Relaxed surfaces of Ta3O6N (Cm)

Miller indices refer to the conventional cell with roughly a = 20.7 Å, b = 3.9 Å, c = 11.9 Å, beta = 120.0°. A slab's termination, or an adsorbate's site, needn't be the most stable one. Unless it was free, the lattice is the bulk crystal's, which may come from another functional.

A (010) slab (18 N, 108 O and 54 Ta atoms), relaxed in r2SCAN+rVV10 with the first 60 atoms held:
180
Lattice="11.902 0 0 1.5333 17.9055 0 0 0 24.5382" pbc="T T F"
O 4.765 0.691 11.305
O 1.818 1.022 11.305
Ta 6.587 1.429 11.305
O 11.3 1.867 11.305
O 8.467 2.275 11.305
Ta 1.442 2.905 11.305
O 5.833 3.271 11.305
Ta 9.928 3.372 11.305
O 3.112 3.727 11.305
N 11.921 4.457 11.305
Ta 4.774 4.76 11.305
O 9.002 5.115 11.305
O 6.333 5.947 11.305
O 3.588 6.647 11.305
Ta 8.024 6.692 11.305
O 9.614 8.208 11.305
O 6.86 8.691 11.305
O 1.472 10.405 11.305
O 7.911 12.022 11.305
O 5.078 12.646 11.305
Ta 6.772 14.126 11.305
O 11.239 14.15 11.305
O 8.513 14.815 11.305
N 5.794 15.698 11.305
Ta 10.011 16.029 11.305
N 2.853 16.304 11.305
O 11.695 17.056 11.305
Ta 4.896 17.351 11.305
O 8.973 17.539 11.305
Ta 13.355 17.894 11.305
O 6.656 1.452 13.233
O 1.193 3.069 13.233
O 10.262 3.693 13.233
O 4.522 5.197 13.233
Ta 11.956 5.174 13.233
O 1.796 5.862 13.233
N 10.978 6.745 13.233
Ta 3.293 7.076 13.233
N 8.037 7.351 13.233
O 4.977 8.104 13.233
Ta 10.08 8.398 13.233
O 2.255 8.586 13.233
Ta 6.637 8.941 13.233
O 11.483 9.643 13.233
O 8.535 9.975 13.233
Ta 1.402 10.381 13.233
O 6.116 10.82 13.233
O 3.282 11.227 13.233
Ta 8.16 11.858 13.233
O 12.551 12.223 13.233
Ta 4.744 12.325 13.233
O 9.83 12.68 13.233
N 6.737 13.41 13.233
Ta 11.492 13.713 13.233
O 3.818 14.067 13.233
O 13.051 14.9 13.233
Ta 2.839 15.645 13.233
O 10.305 15.599 13.233
O 4.43 17.161 13.233
O 1.675 17.643 13.233
O 1.71 1.077 6.946
O 2.98 3.834 7.037
O 11.797 16.973 6.993
O 11.281 1.896 7.126
O 6.302 5.793 7.053
O 8.519 14.969 7.09
O 4.835 0.565 7.212
O 8.407 2.385 7.201
O 5.687 3.147 7.176
O 9.023 5.147 7.186
N 5.754 15.637 7.234
O 9.108 17.663 7.183
Ta 1.348 2.97 7.448
N 11.846 4.352 7.424
O 9.519 7.965 7.438
O 1.439 10.397 7.382
N 2.891 16.483 7.434
Ta 6.6 1.435 7.51
Ta 9.919 3.516 7.503
Ta 4.74 4.816 7.5
O 3.677 6.483 7.54
Ta 7.961 6.859 7.543
O 6.838 8.461 7.466
O 7.912 12.289 7.467
O 5.218 12.811 7.483
O 11.147 14.329 7.542
Ta 10.052 15.98 7.5
Ta 4.885 17.227 7.484
Ta 13.393 17.872 7.452
Ta 6.797 13.977 7.556
Ta 1.407 10.386 9.111
O 6.638 1.451 9.293
O 1.331 2.929 9.295
O 10.141 3.657 9.347
O 4.665 4.974 9.347
Ta 11.98 5.181 9.35
Ta 3.275 7.089 9.308
Ta 10.086 8.383 9.284
O 2.222 8.542 9.279
Ta 6.588 8.966 9.292
O 11.444 9.604 9.28
O 8.529 9.923 9.284
O 6.142 10.863 9.317
O 3.303 11.254 9.264
Ta 8.193 11.832 9.274
O 12.572 12.269 9.281
Ta 4.726 12.356 9.277
Ta 11.497 13.702 9.309
Ta 2.811 15.663 9.321
O 10.164 15.827 9.348
O 4.536 17.189 9.346
O 1.543 17.81 9.308
O 1.832 5.764 9.396
N 11.002 6.715 9.402
N 7.95 7.205 9.384
O 4.951 8.126 9.441
O 9.84 12.671 9.427
N 6.819 13.548 9.396
O 3.779 14.109 9.377
O 13.011 15.017 9.377
O 3.122 3.718 15.111
N 12.003 4.595 15.142
O 8.55 14.717 15.142
N 5.818 15.668 15.136
O 11.669 17.078 15.097
Ta 11.772 0.013 15.247
O 11.327 1.91 15.221
Ta 4.779 4.75 15.23
O 8.963 5.156 15.161
O 6.293 6.064 15.161
Ta 7.995 6.71 15.217
O 3.447 6.874 15.19
O 9.721 8.236 15.192
O 6.727 8.857 15.23
O 1.454 10.404 15.246
O 8.049 11.882 15.244
O 4.956 12.61 15.191
O 11.383 13.927 15.191
Ta 6.796 14.134 15.189
Ta 9.993 16.042 15.23
N 2.765 16.158 15.154
O 4.726 0.651 15.258
O 1.811 0.97 15.254
O 8.487 2.301 15.274
Ta 1.475 2.879 15.264
O 5.854 3.316 15.257
Ta 9.91 3.403 15.261
Ta 4.902 17.335 15.254
O 8.939 17.495 15.259
Ta 6.591 1.434 15.427
Ta 11.982 5.024 16.982
O 4.429 5.376 16.996
Ta 3.334 7.027 17.038
Ta 1.415 10.387 17.028
Ta 4.734 12.468 17.035
Ta 11.458 13.769 17.038
O 10.395 15.436 16.998
Ta 2.777 15.812 16.996
O 1.195 3.336 17.071
O 10.402 3.859 17.055
N 8.076 7.53 17.104
Ta 10.069 8.275 17.054
Ta 6.675 8.919 17.086
Ta 8.065 11.923 17.09
N 6.662 13.304 17.114
O 4.335 16.917 17.1
O 1.654 17.414 17.073
O 6.623 1.444 17.156
N 10.939 6.684 17.304
O 11.553 9.518 17.326
O 3.222 11.338 17.337
O 1.802 6.016 17.448
O 2.39 8.71 17.355
O 6.097 10.849 17.412
O 12.405 12.099 17.362
O 3.839 14.1 17.352
O 5.079 8.02 17.545
O 9.698 12.786 17.501
O 13.02 14.746 17.485
O 8.428 10.03 17.592

A (40-1) slab (6 N, 36 O and 18 Ta atoms), relaxed in r2SCAN+rVV10 with the first 27 atoms held:
60
Lattice="3.8553 0 0 1.9276 20.6602 0 0 0 24.9078" pbc="T T F"
O 3.855 17.786 10.547
O 1.928 1.144 10.692
Ta 3.855 19.945 10.657
Ta 1.928 3.107 10.889
O 1.928 19.853 10.979
Ta 1.928 6.85 11.2
O 1.928 4.982 11.334
O 3.855 3.027 11.403
N 3.855 7.192 11.831
O 1.928 9.019 11.8
Ta 3.855 9.458 11.944
O 3.855 15.274 12.124
Ta 3.855 13.312 12.248
O 3.855 11.251 12.3
O 1.928 13.239 12.257
Ta 3.855 17.077 12.638
O 1.928 17.58 12.608
N 3.855 19.372 12.697
O 1.928 2.814 13.115
O 3.855 0.856 13.224
Ta 1.928 19.67 13.285
Ta 3.855 2.776 13.617
O 1.928 6.736 13.59
O 3.855 4.721 13.829
Ta 3.855 6.582 13.846
O 3.855 8.875 13.896
O 3.855 13.322 14.236
O 3.855 7.327 7.049
Ta 1.928 7.405 7.537
N 1.928 9.355 7.603
O 3.855 11.679 7.759
O 1.928 13.593 8.039
Ta 3.855 9.941 8.114
O 1.928 17.52 8.25
Ta 3.855 13.713 8.509
O 3.855 15.563 8.552
Ta 3.855 17.585 8.723
O 3.855 19.495 8.751
O 1.928 3.503 9.183
N 1.928 7.072 9.282
O 3.855 9.736 9.916
O 3.855 13.192 10.233
N 3.855 16.732 14.492
O 1.928 19.504 15.135
O 3.855 2.468 15.407
O 3.855 7.061 15.66
Ta 3.855 9.041 15.794
O 3.855 10.907 16.035
Ta 3.855 12.882 16.001
O 1.928 8.957 16.222
O 1.928 12.771 16.354
Ta 3.855 16.477 16.365
O 3.855 14.639 16.791
O 1.928 1.125 16.873
O 3.855 18.539 16.911
Ta 1.928 18.921 16.935
N 1.928 16.886 16.975
Ta 3.855 1.528 17.199
O 1.928 20.283 18.128
O 3.855 2.742 18.403

A (010) slab (27 N, 162 O and 81 Ta atoms), relaxed in r2SCAN+rVV10 with the first 90 atoms held:
270
Lattice="11.902 0 0 1.5333 17.9055 0 0 0 30.321" pbc="T T F"
O 6.656 1.452 13.233
O 1.193 3.069 13.233
O 10.262 3.693 13.233
O 4.522 5.197 13.233
Ta 11.956 5.174 13.233
O 1.796 5.862 13.233
N 10.978 6.745 13.233
Ta 3.293 7.076 13.233
N 8.037 7.351 13.233
O 4.977 8.104 13.233
Ta 10.08 8.398 13.233
O 2.255 8.586 13.233
Ta 6.637 8.941 13.233
O 11.483 9.643 13.233
O 8.535 9.975 13.233
Ta 1.402 10.381 13.233
O 6.116 10.82 13.233
O 3.282 11.227 13.233
Ta 8.16 11.858 13.233
O 12.551 12.223 13.233
Ta 4.744 12.325 13.233
O 9.83 12.68 13.233
N 6.737 13.41 13.233
Ta 11.492 13.713 13.233
O 3.818 14.067 13.233
O 13.051 14.9 13.233
Ta 2.839 15.645 13.233
O 10.305 15.599 13.233
O 4.43 17.161 13.233
O 1.675 17.643 13.233
O 4.765 0.691 15.161
O 1.818 1.022 15.161
Ta 6.587 1.429 15.161
O 11.3 1.867 15.161
O 8.467 2.275 15.161
Ta 1.442 2.905 15.161
O 5.833 3.271 15.161
Ta 9.928 3.372 15.161
O 3.112 3.727 15.161
N 11.921 4.457 15.161
Ta 4.774 4.76 15.161
O 9.002 5.115 15.161
O 6.333 5.947 15.161
O 3.588 6.647 15.161
Ta 8.024 6.692 15.161
O 9.614 8.208 15.161
O 6.86 8.691 15.161
O 1.472 10.405 15.161
O 7.911 12.022 15.161
O 5.078 12.646 15.161
Ta 6.772 14.126 15.161
O 11.239 14.15 15.161
O 8.513 14.815 15.161
N 5.794 15.698 15.161
Ta 10.011 16.029 15.161
N 2.853 16.304 15.161
O 11.695 17.056 15.161
Ta 4.896 17.351 15.161
O 8.973 17.539 15.161
Ta 13.355 17.894 15.161
O 6.656 1.452 17.088
O 1.193 3.069 17.088
O 10.262 3.693 17.088
O 4.522 5.197 17.088
Ta 11.956 5.174 17.088
O 1.796 5.862 17.088
N 10.978 6.745 17.088
Ta 3.293 7.076 17.088
N 8.037 7.351 17.088
O 4.977 8.104 17.088
Ta 10.08 8.398 17.088
O 2.255 8.586 17.088
Ta 6.637 8.941 17.088
O 11.483 9.643 17.088
O 8.535 9.975 17.088
Ta 1.402 10.381 17.088
O 6.116 10.82 17.088
O 3.282 11.227 17.088
Ta 8.16 11.858 17.088
O 12.551 12.223 17.088
Ta 4.744 12.325 17.088
O 9.83 12.68 17.088
N 6.737 13.41 17.088
Ta 11.492 13.713 17.088
O 3.818 14.067 17.088
O 13.051 14.9 17.088
Ta 2.839 15.645 17.088
O 10.305 15.599 17.088
O 4.43 17.161 17.088
O 1.675 17.643 17.088
O 1.705 1.079 6.953
O 11.782 16.985 7.013
O 11.274 1.894 7.139
O 2.991 3.822 7.058
O 6.302 5.769 7.066
O 8.516 14.993 7.111
O 5.7 3.13 7.193
O 9.023 5.129 7.203
N 5.753 15.652 7.237
O 9.092 17.682 7.215
O 4.836 0.578 7.271
O 8.399 2.373 7.259
N 11.847 4.335 7.444
O 9.506 7.951 7.441
O 1.458 10.403 7.449
N 2.887 16.498 7.447
Ta 1.359 2.961 7.469
Ta 9.912 3.503 7.538
Ta 4.75 4.794 7.536
O 6.831 8.442 7.481
O 7.913 12.31 7.484
O 5.227 12.823 7.5
Ta 10.039 16.001 7.54
Ta 4.888 17.234 7.501
Ta 13.378 17.882 7.47
Ta 6.596 1.436 7.58
O 3.697 6.464 7.578
Ta 7.951 6.839 7.565
Ta 6.803 13.989 7.585
O 11.13 14.353 7.578
Ta 1.405 10.389 9.18
O 1.358 2.909 9.314
Ta 11.988 5.177 9.342
Ta 3.279 7.09 9.329
Ta 10.084 8.373 9.276
O 2.217 8.535 9.332
Ta 6.594 8.959 9.303
O 11.44 9.598 9.307
O 8.528 9.923 9.285
O 6.146 10.863 9.325
O 3.307 11.264 9.315
Ta 8.189 11.837 9.292
O 12.566 12.276 9.333
Ta 4.734 12.359 9.292
Ta 11.491 13.709 9.332
Ta 2.809 15.664 9.306
O 13.416 17.835 9.324
O 6.629 1.458 9.378
O 10.117 3.639 9.382
O 4.71 4.903 9.386
O 1.842 5.751 9.4
N 11.011 6.708 9.387
N 7.933 7.164 9.404
O 9.841 12.676 9.449
N 6.836 13.587 9.426
O 3.782 14.119 9.376
O 13.007 15.027 9.379
O 10.121 15.887 9.391
O 4.557 17.186 9.368
O 4.947 8.129 9.467
O 4.753 0.724 11.313
O 1.808 1.027 11.315
O 11.298 1.872 11.325
O 8.461 2.242 11.315
Ta 1.465 2.907 11.328
Ta 9.909 3.353 11.347
O 3.131 3.693 11.332
N 11.922 4.417 11.267
O 3.612 6.567 11.286
O 9.6 8.153 11.267
O 6.891 8.667 11.291
O 7.9 12.046 11.294
O 5.107 12.693 11.284
O 11.219 14.234 11.287
N 2.85 16.347 11.262
O 11.682 17.087 11.329
Ta 4.899 17.35 11.331
Ta 13.338 17.894 11.326
Ta 6.565 1.427 11.378
O 5.871 3.258 11.411
Ta 4.807 4.759 11.358
O 9.001 5.085 11.351
O 6.344 5.919 11.369
Ta 8.043 6.686 11.358
O 1.467 10.404 11.362
Ta 6.764 14.135 11.367
O 8.508 14.844 11.37
N 5.808 15.732 11.366
Ta 9.982 16.041 11.361
O 8.939 17.561 11.394
Ta 6.565 1.427 18.943
O 5.871 3.258 18.91
O 8.939 17.561 18.927
O 4.753 0.724 19.008
O 1.808 1.027 19.006
O 11.298 1.872 18.996
O 8.461 2.242 19.006
Ta 1.465 2.907 18.993
Ta 9.909 3.353 18.974
O 3.131 3.693 18.989
Ta 4.807 4.759 18.963
O 9.001 5.085 18.971
O 6.344 5.919 18.952
O 3.612 6.567 19.036
Ta 8.043 6.686 18.964
O 6.891 8.667 19.03
O 1.467 10.404 18.959
O 7.9 12.046 19.027
O 5.107 12.693 19.037
Ta 6.764 14.135 18.955
O 11.219 14.234 19.034
O 8.508 14.844 18.951
N 5.808 15.732 18.955
Ta 9.982 16.041 18.96
O 11.682 17.087 18.992
Ta 4.899 17.35 18.99
Ta 13.338 17.894 18.995
N 11.922 4.417 19.054
O 9.6 8.153 19.054
N 2.85 16.347 19.059
O 6.629 1.458 20.943
O 10.117 3.639 20.939
O 4.71 4.903 20.935
O 1.842 5.751 20.921
N 11.011 6.708 20.934
N 7.933 7.164 20.917
O 4.947 8.129 20.854
O 9.841 12.676 20.872
N 6.836 13.587 20.895
O 3.782 14.119 20.945
O 13.007 15.027 20.942
O 10.121 15.887 20.93
O 1.358 2.909 21.007
Ta 11.988 5.177 20.979
Ta 3.279 7.09 20.992
Ta 10.084 8.373 21.045
O 2.217 8.535 20.99
Ta 6.594 8.959 21.018
O 11.44 9.598 21.014
O 8.528 9.923 21.036
O 6.146 10.863 20.996
O 3.307 11.264 21.006
Ta 8.189 11.837 21.029
O 12.566 12.276 20.988
Ta 4.734 12.359 21.029
Ta 11.491 13.709 20.989
Ta 2.809 15.664 21.015
O 4.557 17.186 20.953
O 13.416 17.835 20.997
Ta 1.405 10.389 21.141
Ta 6.596 1.436 22.741
O 3.697 6.464 22.743
Ta 6.803 13.989 22.736
O 11.13 14.353 22.743
Ta 9.912 3.503 22.783
Ta 4.75 4.794 22.785
Ta 7.951 6.839 22.756
O 6.831 8.442 22.84
O 7.913 12.31 22.837
O 5.227 12.823 22.821
Ta 10.039 16.001 22.781
Ta 4.888 17.234 22.82
Ta 1.359 2.961 22.852
N 11.847 4.335 22.877
O 9.506 7.951 22.88
O 1.458 10.403 22.872
N 2.887 16.498 22.874
Ta 13.378 17.882 22.851
O 4.836 0.578 23.05
O 8.399 2.373 23.062
O 5.7 3.13 23.128
O 9.023 5.129 23.118
N 5.753 15.652 23.084
O 9.092 17.682 23.106
O 11.274 1.894 23.182
O 8.516 14.993 23.21
O 2.991 3.822 23.263
O 6.302 5.769 23.255
O 11.782 16.985 23.308
O 1.705 1.079 23.368
